Relaxed structures from a DFT study of the bcc V(110) / fcc Rh(111) junction

They can include metastable forms and reference structures, such as a clean host or a free molecule. Learned potentials proposed many of the starting structures, and made any amorphous part.

The stack (Rh50V50), relaxed in r2SCAN under constraints:
100
Lattice="5.2703 0 0 1.1023 11.9063 0 0 0 33" pbc="T T F"
V 0.901 1.191 6.5
V 3.536 1.191 6.5
V 2.702 3.572 6.5
V 5.337 3.572 6.5
V 1.869 5.953 6.5
V 4.504 5.953 6.5
V 1.035 8.334 6.5
V 3.67 8.334 6.5
V 2.837 10.716 6.5
V 5.472 10.716 6.5
V 0 0 8.619
V 2.635 0 8.619
V 1.802 2.381 8.619
V 4.437 2.381 8.619
V 0.968 4.763 8.619
V 3.603 4.763 8.619
V 2.77 7.144 8.619
V 5.405 7.144 8.619
V 1.936 9.525 8.619
V 4.571 9.525 8.619
V 0.902 1.198 10.703
V 3.538 1.198 10.703
V 2.693 3.595 10.72
V 5.328 3.595 10.72
V 1.86 5.964 10.745
V 4.495 5.964 10.745
V 1.046 8.319 10.727
V 3.681 8.319 10.727
V 2.848 10.701 10.705
V 5.483 10.701 10.705
V 0.023 0.015 12.784
V 2.658 0.015 12.784
V 1.78 2.401 12.802
V 4.415 2.401 12.802
V 0.921 4.773 12.85
V 3.556 4.773 12.85
V 1.978 9.529 12.816
V 4.614 9.529 12.816
V 2.772 7.142 12.872
V 5.407 7.142 12.872
V 0.913 1.206 14.877
V 3.548 1.206 14.877
V 2.64 3.547 14.919
V 5.275 3.547 14.919
V 1.106 8.397 14.912
V 3.741 8.397 14.912
V 2.884 10.773 14.871
V 5.519 10.773 14.871
V 1.76 5.939 14.966
V 4.395 5.939 14.966
Rh 0.04 0.075 16.941
Rh 2.675 0.075 16.941
Rh 1.408 2.496 16.973
Rh 4.043 2.496 16.973
Rh 2.727 4.872 17.04
Rh 5.362 4.872 17.04
Rh 2.458 9.584 16.975
Rh 5.094 9.584 16.975
Rh 1.246 7.249 17.078
Rh 3.881 7.249 17.078
Rh 1.407 0.872 19.222
Rh 4.043 0.872 19.222
Rh 1.207 10.403 19.242
Rh 3.842 10.403 19.242
Rh 2.703 3.247 19.251
Rh 5.338 3.247 19.251
Rh 1.344 5.615 19.294
Rh 3.979 5.615 19.294
Rh 2.57 8.01 19.286
Rh 5.206 8.01 19.286
Rh 2.722 1.683 21.444
Rh 5.357 1.683 21.444
Rh 2.535 11.217 21.442
Rh 5.17 11.217 21.442
Rh 1.372 4.061 21.462
Rh 4.007 4.061 21.462
Rh 2.642 6.453 21.47
Rh 5.277 6.453 21.47
Rh 1.26 8.842 21.46
Rh 3.895 8.842 21.46
Rh 0.123 0.13 23.615
Rh 2.758 0.13 23.615
Rh 1.397 2.511 23.615
Rh 4.033 2.511 23.615
Rh 2.672 4.892 23.615
Rh 5.307 4.892 23.615
Rh 1.311 7.274 23.615
Rh 3.947 7.274 23.615
Rh 2.586 9.655 23.615
Rh 5.221 9.655 23.615
Rh 1.435 0.946 25.807
Rh 4.07 0.946 25.807
Rh 2.71 3.327 25.807
Rh 5.345 3.327 25.807
Rh 1.349 5.708 25.807
Rh 3.984 5.708 25.807
Rh 2.624 8.09 25.807
Rh 5.259 8.09 25.807
Rh 1.263 10.471 25.807
Rh 3.898 10.471 25.807

The stack (Rh50V50), relaxed in r2SCAN under constraints:
100
Lattice="5.2703 0 0 1.1023 11.9063 0 0 0 33" pbc="T T F"
V 0.901 1.191 6.5
V 3.536 1.191 6.5
V 2.702 3.572 6.5
V 5.337 3.572 6.5
V 1.869 5.953 6.5
V 4.504 5.953 6.5
V 1.035 8.334 6.5
V 3.67 8.334 6.5
V 2.837 10.716 6.5
V 5.472 10.716 6.5
V 0 0 8.619
V 2.635 0 8.619
V 1.802 2.381 8.619
V 4.437 2.381 8.619
V 0.968 4.763 8.619
V 3.603 4.763 8.619
V 2.77 7.144 8.619
V 5.405 7.144 8.619
V 1.936 9.525 8.619
V 4.571 9.525 8.619
V 0.887 1.204 10.726
V 3.523 1.204 10.726
V 2.71 3.56 10.747
V 5.346 3.56 10.747
V 1.878 5.928 10.724
V 4.513 5.928 10.724
V 1.031 8.324 10.704
V 3.667 8.324 10.704
V 2.822 10.728 10.704
V 5.457 10.728 10.704
V 2.787 7.117 12.807
V 5.422 7.118 12.807
V 1.904 9.505 12.786
V 4.539 9.505 12.786
V 3.688 11.9 12.817
V 6.323 11.9 12.817
V 1.796 2.38 12.875
V 4.431 2.38 12.875
V 1.015 4.746 12.857
V 3.65 4.746 12.857
V 0.827 1.124 14.913
V 3.462 1.124 14.913
V 1.934 5.968 14.927
V 4.569 5.968 14.927
V 1.015 8.311 14.881
V 3.65 8.311 14.881
V 2.776 10.654 14.873
V 5.411 10.654 14.873
V 2.814 3.577 14.978
V 5.449 3.577 14.978
Rh 1.925 9.427 16.934
Rh 4.561 9.427 16.934
Rh 1.864 4.638 17.045
Rh 4.499 4.638 17.045
Rh 3.183 7.009 16.967
Rh 5.818 7.009 16.967
Rh 3.256 11.828 16.962
Rh 5.891 11.828 16.962
Rh 0.727 2.257 17.08
Rh 3.362 2.257 17.08
Rh 3.193 8.648 19.221
Rh 5.828 8.648 19.221
Rh 1.867 11.02 19.24
Rh 4.502 11.02 19.24
Rh 2.039 1.499 19.287
Rh 4.674 1.499 19.287
Rh 0.611 3.904 19.3
Rh 3.246 3.904 19.3
Rh 1.887 6.276 19.256
Rh 4.522 6.276 19.256
Rh 3.223 7.093 21.45
Rh 5.858 7.093 21.45
Rh 1.867 9.466 21.44
Rh 4.502 9.466 21.44
Rh 3.151 11.843 21.446
Rh 5.786 11.843 21.446
Rh 0.689 2.326 21.466
Rh 3.324 2.326 21.466
Rh 1.949 4.713 21.469
Rh 4.584 4.713 21.469
Rh 0.72 0.758 23.612
Rh 3.355 0.758 23.612
Rh 1.994 3.139 23.612
Rh 4.629 3.139 23.612
Rh 0.634 5.52 23.612
Rh 3.269 5.52 23.612
Rh 1.908 7.902 23.612
Rh 4.543 7.902 23.612
Rh 3.183 10.283 23.612
Rh 5.818 10.283 23.612
Rh 2.032 1.574 25.804
Rh 4.667 1.574 25.804
Rh 0.671 3.955 25.804
Rh 3.307 3.955 25.804
Rh 1.946 6.336 25.804
Rh 4.581 6.336 25.804
Rh 3.22 8.718 25.804
Rh 5.856 8.718 25.804
Rh 1.86 11.099 25.804
Rh 4.495 11.099 25.804

The stack (Rh50V50), relaxed in r2SCAN under constraints:
100
Lattice="5.2703 0 0 1.1023 11.9063 0 0 0 33" pbc="T T F"
V 0.901 1.191 6.5
V 3.536 1.191 6.5
V 2.702 3.572 6.5
V 5.337 3.572 6.5
V 1.869 5.953 6.5
V 4.504 5.953 6.5
V 1.035 8.334 6.5
V 3.67 8.334 6.5
V 2.837 10.716 6.5
V 5.472 10.716 6.5
V 0 0 8.619
V 2.635 0 8.619
V 1.802 2.381 8.619
V 4.437 2.381 8.619
V 0.968 4.763 8.619
V 3.603 4.763 8.619
V 2.77 7.144 8.619
V 5.405 7.144 8.619
V 1.936 9.525 8.619
V 4.571 9.525 8.619
V 0.885 1.216 10.722
V 3.52 1.216 10.722
V 2.664 3.589 10.719
V 5.299 3.589 10.719
V 1.861 5.951 10.702
V 4.496 5.951 10.702
V 1.075 8.31 10.699
V 3.71 8.31 10.699
V 2.845 10.7 10.718
V 5.481 10.7 10.718
V 2.62 0.015 12.843
V 5.255 0.015 12.843
V 1.706 2.368 12.821
V 4.341 2.368 12.821
V 2.017 9.586 12.797
V 4.652 9.586 12.797
V 1.047 4.759 12.894
V 3.682 4.759 12.894
V 2.645 7.168 12.853
V 5.281 7.168 12.853
V 1.55 8.406 14.944
V 4.185 8.406 14.944
V 0.727 1.219 14.958
V 3.362 1.219 14.958
V 2.188 3.614 14.978
V 4.823 3.614 14.978
V 0.593 6.031 14.996
V 3.228 6.031 14.996
V 2.92 10.782 14.951
V 5.555 10.782 14.951
Rh 1.971 0.383 17.015
Rh 4.606 0.383 17.015
Rh 0.632 2.751 17.022
Rh 3.267 2.751 17.022
Rh 1.838 5.138 17.028
Rh 4.474 5.138 17.028
Rh 3.06 7.536 17.022
Rh 5.695 7.536 17.022
Rh 1.736 9.914 17.008
Rh 4.371 9.914 17.008
Rh 0.623 1.185 19.284
Rh 3.258 1.185 19.284
Rh 1.897 3.563 19.282
Rh 4.533 3.563 19.282
Rh 3.148 5.948 19.279
Rh 5.783 5.948 19.279
Rh 1.774 8.333 19.276
Rh 4.409 8.333 19.276
Rh 3.065 10.714 19.276
Rh 5.7 10.714 19.276
Rh 1.925 2.002 21.48
Rh 4.561 2.002 21.48
Rh 0.563 4.385 21.479
Rh 3.198 4.385 21.479
Rh 1.824 6.767 21.476
Rh 4.459 6.767 21.476
Rh 3.094 9.147 21.477
Rh 5.73 9.147 21.477
Rh 1.745 11.526 21.478
Rh 4.38 11.526 21.478
Rh 1.958 0.442 23.635
Rh 4.593 0.442 23.635
Rh 0.597 2.823 23.635
Rh 3.232 2.823 23.635
Rh 1.872 5.205 23.635
Rh 4.507 5.205 23.635
Rh 3.146 7.586 23.635
Rh 5.781 7.586 23.635
Rh 1.786 9.967 23.635
Rh 4.421 9.967 23.635
Rh 0.635 1.258 25.827
Rh 3.27 1.258 25.827
Rh 1.909 3.639 25.827
Rh 4.545 3.639 25.827
Rh 3.184 6.021 25.827
Rh 5.819 6.021 25.827
Rh 1.823 8.402 25.827
Rh 4.458 8.402 25.827
Rh 3.098 10.783 25.827
Rh 5.733 10.783 25.827

The stack (Rh50V50), relaxed in r2SCAN under constraints:
100
Lattice="5.2703 0 0 1.1023 11.9063 0 0 0 33" pbc="T T F"
V 0.901 1.191 6.5
V 3.536 1.191 6.5
V 2.702 3.572 6.5
V 5.337 3.572 6.5
V 1.869 5.953 6.5
V 4.504 5.953 6.5
V 1.035 8.334 6.5
V 3.67 8.334 6.5
V 2.837 10.716 6.5
V 5.472 10.716 6.5
V 0 0 8.619
V 2.635 0 8.619
V 1.802 2.381 8.619
V 4.437 2.381 8.619
V 0.968 4.763 8.619
V 3.603 4.763 8.619
V 2.77 7.144 8.619
V 5.405 7.144 8.619
V 1.936 9.525 8.619
V 4.571 9.525 8.619
V 0.938 1.176 10.719
V 3.573 1.176 10.719
V 2.717 3.549 10.721
V 5.352 3.549 10.721
V 1.857 5.972 10.716
V 4.492 5.972 10.716
V 0.993 8.364 10.698
V 3.628 8.364 10.698
V 2.844 10.722 10.702
V 5.479 10.722 10.702
V 1.896 2.402 12.821
V 4.531 2.402 12.821
V 0.978 4.757 12.841
V 3.613 4.757 12.84
V 2.681 7.09 12.793
V 5.316 7.09 12.793
V 2.563 0.013 12.896
V 5.198 0.013 12.896
V 2.058 9.508 12.854
V 4.693 9.508 12.854
V 1.778 5.897 14.948
V 4.413 5.897 14.948
V 3.135 8.272 14.945
V 5.77 8.272 14.945
V 1.423 1.156 14.978
V 4.059 1.156 14.978
V 2.879 3.55 14.956
V 5.514 3.55 14.956
V 1.471 10.646 14.997
V 4.107 10.646 14.997
Rh 0.326 2.021 17.011
Rh 2.961 2.021 17.011
Rh 1.624 4.389 17.003
Rh 4.259 4.389 17.003
Rh 2.962 6.764 16.997
Rh 5.597 6.764 16.997
Rh 1.64 9.142 17.015
Rh 4.275 9.142 17.015
Rh 2.856 11.542 17.02
Rh 5.491 11.542 17.02
Rh 1.697 1.223 19.281
Rh 4.332 1.223 19.281
Rh 0.335 3.601 19.282
Rh 2.971 3.601 19.282
Rh 1.634 5.977 19.273
Rh 4.269 5.977 19.273
Rh 2.932 8.357 19.274
Rh 5.567 8.357 19.274
Rh 1.554 10.743 19.277
Rh 4.189 10.743 19.277
Rh 0.386 2.033 21.477
Rh 3.021 2.033 21.477
Rh 1.66 4.415 21.475
Rh 4.295 4.415 21.475
Rh 2.939 6.796 21.472
Rh 5.574 6.796 21.472
Rh 1.582 9.176 21.474
Rh 4.217 9.176 21.474
Rh 2.855 11.556 21.474
Rh 5.49 11.556 21.474
Rh 0.431 0.466 23.632
Rh 3.066 0.466 23.632
Rh 1.705 2.848 23.632
Rh 4.34 2.848 23.632
Rh 2.98 5.229 23.632
Rh 5.615 5.229 23.632
Rh 1.619 7.61 23.632
Rh 4.254 7.61 23.632
Rh 2.894 9.991 23.632
Rh 5.529 9.991 23.632
Rh 1.743 1.282 25.823
Rh 4.378 1.282 25.823
Rh 0.382 3.664 25.823
Rh 3.017 3.664 25.823
Rh 1.657 6.045 25.823
Rh 4.292 6.045 25.823
Rh 2.931 8.426 25.823
Rh 5.566 8.426 25.823
Rh 1.571 10.807 25.823
Rh 4.206 10.807 25.823

The stack (Rh50V50), relaxed in r2SCAN under constraints:
100
Lattice="5.2703 0 0 1.1023 11.9063 0 0 0 33" pbc="T T F"
V 0.901 1.191 6.5
V 3.536 1.191 6.5
V 2.702 3.572 6.5
V 5.337 3.572 6.5
V 1.869 5.953 6.5
V 4.504 5.953 6.5
V 1.035 8.334 6.5
V 3.67 8.334 6.5
V 2.837 10.716 6.5
V 5.472 10.716 6.5
V 0 0 8.619
V 2.635 0 8.619
V 1.802 2.381 8.619
V 4.437 2.381 8.619
V 0.968 4.763 8.619
V 3.603 4.763 8.619
V 2.77 7.144 8.619
V 5.405 7.144 8.619
V 1.936 9.525 8.619
V 4.571 9.525 8.619
V 0.904 1.199 10.714
V 3.539 1.199 10.714
V 2.708 3.572 10.742
V 5.343 3.572 10.742
V 1.872 5.953 10.716
V 4.508 5.953 10.716
V 1.035 8.34 10.71
V 3.67 8.34 10.71
V 2.835 10.729 10.718
V 5.47 10.729 10.718
V 2.631 0.002 12.82
V 5.266 0.002 12.82
V 1.812 2.389 12.836
V 4.447 2.389 12.836
V 0.987 4.767 12.831
V 3.622 4.767 12.831
V 2.78 7.169 12.8
V 5.415 7.169 12.8
V 1.932 9.546 12.825
V 4.567 9.546 12.825
V 0.898 1.172 14.869
V 3.533 1.172 14.869
V 1.901 5.992 14.861
V 4.536 5.992 14.861
V 1.04 8.359 14.897
V 3.675 8.359 14.897
V 2.824 10.704 14.94
V 5.459 10.704 14.94
V 2.741 3.584 14.968
V 5.376 3.584 14.968
Rh 2.582 0.058 16.948
Rh 5.217 0.058 16.948
Rh 1.37 2.345 16.95
Rh 4.006 2.345 16.95
Rh 2.975 7.077 16.931
Rh 5.61 7.077 16.931
Rh 1.569 4.803 16.966
Rh 4.204 4.803 16.966
Rh 1.901 9.485 16.956
Rh 4.536 9.485 16.956
Rh 2.822 3.58 19.13
Rh 5.457 3.58 19.13
Rh 1.548 1.152 19.246
Rh 4.183 1.152 19.246
Rh 1.471 6.041 19.245
Rh 4.106 6.041 19.246
Rh 2.759 8.396 19.248
Rh 5.394 8.396 19.248
Rh 1.388 10.726 19.275
Rh 4.023 10.726 19.275
Rh 0.223 2.016 21.411
Rh 2.858 2.016 21.411
Rh 1.497 4.386 21.393
Rh 4.133 4.386 21.393
Rh 2.772 6.765 21.437
Rh 5.407 6.765 21.437
Rh 1.416 9.143 21.449
Rh 4.052 9.143 21.449
Rh 2.686 11.527 21.452
Rh 5.321 11.527 21.452
Rh 0.26 0.443 23.589
Rh 2.895 0.443 23.589
Rh 1.535 2.824 23.589
Rh 4.17 2.824 23.589
Rh 2.809 5.206 23.589
Rh 5.444 5.206 23.589
Rh 1.448 7.587 23.589
Rh 4.084 7.587 23.589
Rh 2.723 9.968 23.589
Rh 5.358 9.968 23.589
Rh 1.572 1.259 25.781
Rh 4.207 1.259 25.781
Rh 2.847 3.64 25.781
Rh 5.482 3.64 25.781
Rh 1.486 6.022 25.781
Rh 4.121 6.022 25.781
Rh 2.761 8.403 25.781
Rh 5.396 8.403 25.781
Rh 1.4 10.784 25.781
Rh 4.035 10.784 25.781

The stack (Rh50V50, net moment 2.9 μB), relaxed in r2SCAN under constraints:
100
Lattice="5.2703 0 0 1.1023 11.9063 0 0 0 33" pbc="T T F"
V 0.901 1.191 6.5
V 3.536 1.191 6.5
V 2.702 3.572 6.5
V 5.337 3.572 6.5
V 1.869 5.953 6.5
V 4.504 5.953 6.5
V 1.035 8.334 6.5
V 3.67 8.334 6.5
V 2.837 10.716 6.5
V 5.472 10.716 6.5
V 0 0 8.619
V 2.635 0 8.619
V 1.802 2.381 8.619
V 4.437 2.381 8.619
V 0.968 4.763 8.619
V 3.603 4.763 8.619
V 2.77 7.144 8.619
V 5.405 7.144 8.619
V 1.936 9.525 8.619
V 4.571 9.525 8.619
V 0.925 1.196 10.743
V 3.561 1.195 10.741
V 2.846 10.7 10.74
V 5.485 10.706 10.739
V 2.704 3.582 10.761
V 5.339 3.583 10.759
V 1.844 5.956 10.772
V 4.478 5.957 10.774
V 1.022 8.321 10.762
V 3.655 8.321 10.759
V 0.012 0.004 12.845
V 2.648 0.003 12.842
V 1.78 2.384 12.867
V 4.416 2.384 12.866
V 0.925 4.76 12.906
V 3.56 4.76 12.907
V 2.767 7.136 12.921
V 5.403 7.137 12.92
V 1.965 9.527 12.872
V 4.6 9.528 12.868
V 2.88 10.759 14.949
V 5.514 10.759 14.949
V 0.929 1.192 14.955
V 3.564 1.192 14.956
V 2.644 3.531 14.996
V 5.279 3.53 14.995
V 1.731 5.923 15.036
V 4.366 5.921 15.037
V 1.08 8.382 14.986
V 3.714 8.382 14.987
Rh 0.033 0.074 17.019
Rh 2.668 0.074 17.019
Rh 1.4 2.495 17.051
Rh 4.035 2.495 17.051
Rh 2.719 4.872 17.114
Rh 5.354 4.871 17.114
Rh 2.449 9.583 17.053
Rh 5.084 9.583 17.054
Rh 1.243 7.246 17.155
Rh 3.878 7.246 17.155
Rh 1.399 0.871 19.3
Rh 4.034 0.871 19.3
Rh 2.695 3.247 19.328
Rh 5.33 3.247 19.329
Rh 1.199 10.402 19.319
Rh 3.834 10.402 19.319
Rh 1.336 5.614 19.371
Rh 3.971 5.614 19.371
Rh 2.565 8.008 19.363
Rh 5.2 8.007 19.363
Rh 2.714 1.681 21.519
Rh 5.349 1.681 21.519
Rh 1.364 4.058 21.537
Rh 3.999 4.058 21.537
Rh 2.634 6.45 21.546
Rh 5.269 6.45 21.546
Rh 1.252 8.839 21.535
Rh 3.888 8.839 21.535
Rh 2.527 11.214 21.516
Rh 5.162 11.214 21.516
Rh 0.114 0.126 23.693
Rh 2.749 0.126 23.693
Rh 1.389 2.507 23.693
Rh 4.024 2.507 23.693
Rh 2.663 4.888 23.693
Rh 5.298 4.888 23.693
Rh 1.303 7.27 23.693
Rh 3.938 7.27 23.693
Rh 2.577 9.651 23.693
Rh 5.212 9.651 23.693
Rh 1.426 0.942 25.885
Rh 4.062 0.942 25.885
Rh 2.701 3.323 25.885
Rh 5.336 3.323 25.885
Rh 1.34 5.704 25.885
Rh 3.976 5.704 25.885
Rh 2.615 8.086 25.885
Rh 5.25 8.086 25.885
Rh 1.254 10.467 25.885
Rh 3.889 10.467 25.885

One of the parted halves (V50), relaxed in r2SCAN with the first 20 atoms held:
50
Lattice="5.2703 0 0 1.1023 11.9063 0 0 0 33" pbc="T T F"
V 0.901 1.191 6.5
V 3.536 1.191 6.5
V 2.702 3.572 6.5
V 5.337 3.572 6.5
V 1.869 5.953 6.5
V 4.504 5.953 6.5
V 1.035 8.334 6.5
V 3.67 8.334 6.5
V 2.837 10.716 6.5
V 5.472 10.716 6.5
V 0 0 8.619
V 2.635 0 8.619
V 1.802 2.381 8.619
V 4.437 2.381 8.619
V 0.968 4.763 8.619
V 3.603 4.763 8.619
V 2.77 7.144 8.619
V 5.405 7.144 8.619
V 1.936 9.525 8.619
V 4.571 9.525 8.619
V 0.901 1.188 10.706
V 3.536 1.188 10.706
V 2.702 3.57 10.704
V 5.337 3.57 10.705
V 1.869 5.956 10.704
V 4.504 5.955 10.704
V 1.035 8.336 10.706
V 3.67 8.336 10.706
V 2.836 10.716 10.708
V 5.471 10.716 10.708
V 2.633 0.002 12.828
V 5.269 0 12.827
V 1.8 2.383 12.824
V 4.436 2.381 12.824
V 0.968 4.762 12.821
V 3.603 4.761 12.821
V 2.771 7.142 12.824
V 5.406 7.143 12.824
V 1.936 9.525 12.829
V 4.571 9.525 12.829
V 0.899 1.193 14.807
V 3.533 1.194 14.807
V 2.701 3.574 14.809
V 5.337 3.574 14.807
V 1.872 5.948 14.807
V 4.505 5.95 14.806
V 1.036 8.333 14.806
V 3.673 8.33 14.806
V 2.834 10.717 14.809
V 5.471 10.717 14.809

One of the parted halves (V50), relaxed in r2SCAN with the first 20 atoms held:
50
Lattice="5.2703 0 0 1.1023 11.9063 0 0 0 33" pbc="T T F"
V 0.901 1.191 6.5
V 3.536 1.191 6.5
V 2.702 3.572 6.5
V 5.337 3.572 6.5
V 1.869 5.953 6.5
V 4.504 5.953 6.5
V 1.035 8.334 6.5
V 3.67 8.334 6.5
V 2.837 10.716 6.5
V 5.472 10.716 6.5
V 0 0 8.619
V 2.635 0 8.619
V 1.802 2.381 8.619
V 4.437 2.381 8.619
V 0.968 4.763 8.619
V 3.603 4.763 8.619
V 2.77 7.144 8.619
V 5.405 7.144 8.619
V 1.936 9.525 8.619
V 4.571 9.525 8.619
V 2.673 3.559 10.747
V 5.308 3.562 10.748
V 1.865 5.946 10.73
V 4.507 5.959 10.73
V 1.064 8.344 10.747
V 3.699 8.347 10.745
V 0.887 1.184 10.761
V 3.521 1.185 10.761
V 2.852 10.721 10.761
V 5.486 10.722 10.761
V 0 0.001 12.916
V 2.635 0.001 12.914
V 1.797 2.383 12.903
V 4.434 2.377 12.904
V 0.97 4.761 12.856
V 3.608 4.763 12.864
V 2.764 7.144 12.863
V 5.402 7.146 12.854
V 1.939 9.53 12.903
V 4.575 9.523 12.902
V 5.317 3.637 14.926
V 1.884 5.932 14.886
V 4.488 5.978 14.884
V 1.054 8.27 14.922
V 3.71 8.283 14.947
V 0.899 1.214 14.987
V 3.533 1.215 14.987
V 2.663 3.624 14.951
V 2.839 10.691 14.986
V 5.474 10.691 14.986

One of the parted halves (Rh50), relaxed in r2SCAN with the first 20 atoms held:
50
Lattice="5.2703 0 0 1.1023 11.9063 0 0 0 33" pbc="T T F"
Rh 0.114 0.126 23.693
Rh 2.749 0.126 23.693
Rh 1.389 2.507 23.693
Rh 4.024 2.507 23.693
Rh 2.663 4.888 23.693
Rh 5.298 4.888 23.693
Rh 1.303 7.27 23.693
Rh 3.938 7.27 23.693
Rh 2.577 9.651 23.693
Rh 5.212 9.651 23.693
Rh 1.426 0.942 25.885
Rh 4.062 0.942 25.885
Rh 2.701 3.323 25.885
Rh 5.336 3.323 25.885
Rh 1.34 5.704 25.885
Rh 3.976 5.704 25.885
Rh 2.615 8.086 25.885
Rh 5.25 8.086 25.885
Rh 1.254 10.467 25.885
Rh 3.889 10.467 25.885
Rh 0.085 0.056 17.175
Rh 2.72 0.057 17.175
Rh 1.359 2.44 17.175
Rh 3.994 2.437 17.175
Rh 2.634 4.818 17.174
Rh 5.27 4.819 17.174
Rh 1.274 7.2 17.175
Rh 3.908 7.201 17.175
Rh 2.548 9.582 17.174
Rh 5.183 9.583 17.175
Rh 1.397 0.874 19.323
Rh 4.033 0.874 19.324
Rh 2.672 3.255 19.322
Rh 5.307 3.256 19.325
Rh 1.311 5.636 19.324
Rh 3.946 5.636 19.321
Rh 2.586 8.018 19.323
Rh 5.221 8.017 19.323
Rh 1.226 10.399 19.325
Rh 3.861 10.399 19.323
Rh 2.711 1.69 21.511
Rh 5.346 1.691 21.511
Rh 1.351 4.072 21.511
Rh 3.986 4.071 21.511
Rh 2.625 6.453 21.511
Rh 5.26 6.452 21.511
Rh 1.264 8.834 21.511
Rh 3.9 8.834 21.511
Rh 2.539 11.215 21.512
Rh 5.174 11.215 21.511
